Relaxed point defects in TiHf3As4O18 (Cm)

Each is one defect in a periodic cell, named by the atoms that it adds and removes. Nearby atoms may have rearranged, and its site needn't be the most stable one. Unless it was free, the lattice is the bulk crystal's, which may come from another functional.

One O vacancy (As12Hf9O53Ti3), relaxed in r2SCAN:
77
Lattice="-6.8771 0 7.5316 -13.8405 0 0.0023 20.7607 -10.1534 -0.0034" pbc="T T T"
O 10.639 -10.147 0.18
O 3.737 -6.758 0.196
O -3.163 -3.346 0.204
As 8.963 -10.128 0.344
As 2.063 -6.757 0.327
As -4.836 -3.366 0.337
O 13.149 -10.124 0.918
O 6.247 -6.66 0.927
O -0.655 -3.459 0.936
Hf 15.399 -10.132 1
Hf 8.428 -6.725 1.049
Hf 1.622 -3.368 1.017
O 1.555 -5.397 1.148
O -5.375 -1.994 1.125
O 8.45 -8.772 1.158
O 15.391 -8.106 1.17
O 8.486 -4.693 1.194
O -8.3 -3.163 1.233
O 1.505 -1.331 1.157
O 12.447 -6.74 1.286
O 5.48 -9.964 1.443
O 9.986 -6.779 2.545
O 3.075 -3.368 2.535
As 12.682 -10.146 2.568
As 5.684 -6.811 2.608
As -1.111 -3.542 2.559
O -3.863 -0.062 2.553
O 14.348 -10.127 3.035
O 7.439 -6.728 3.037
O 5.203 -5.17 2.973
Ti -8.95 -3.378 3.018
O -1.961 -2.159 3.042
O 11.929 -8.754 3.076
Ti -2.106 -6.826 3.066
O -1.959 -4.825 3.126
O 0.503 -3.418 3.083
O -8.867 -1.323 3.125
Ti -2.133 -0.348 3.101
O 6.4 -10.059 4.327
Hf 15.892 -10.107 4.446
O 8.903 -8.792 4.392
O 2.009 -8.073 4.41
O -0.453 -6.744 4.403
Hf 8.986 -6.736 4.427
O 2.035 -5.405 4.409
O -4.93 -4.692 4.433
Hf 2.131 -3.361 4.443
O -7.366 -3.247 4.423
O -4.88 -2.002 4.444
O -11.941 -1.332 4.375
As 8.04 -10.115 4.839
O 4.028 -10.106 4.855
O -2.884 -6.769 4.894
As 1.175 -6.728 4.89
O -9.778 -3.301 4.893
As -5.736 -3.335 4.903
O 1.401 -10.119 6.336
O -5.523 -6.773 6.335
O -12.404 -3.382 6.335
O -15.309 -1.974 6.321
Hf 5.39 -10.088 6.445
O 5.424 -8.061 6.421
O -8.381 -5.372 6.429
O -1.443 -4.672 6.43
Hf -8.414 -3.336 6.433
O 7.627 -10.114 6.503
O -1.396 -8.764 6.501
Hf -1.489 -6.71 6.466
O 0.751 -6.724 6.544
O -6.166 -3.353 6.559
O -8.301 -1.303 6.649
As -1.974 -3.296 7.209
O 10.187 -10.09 7.332
O 3.225 -6.705 7.318
As 4.9 -6.708 7.263
O -3.66 -3.325 7.278
As 11.87 -10.069 7.351
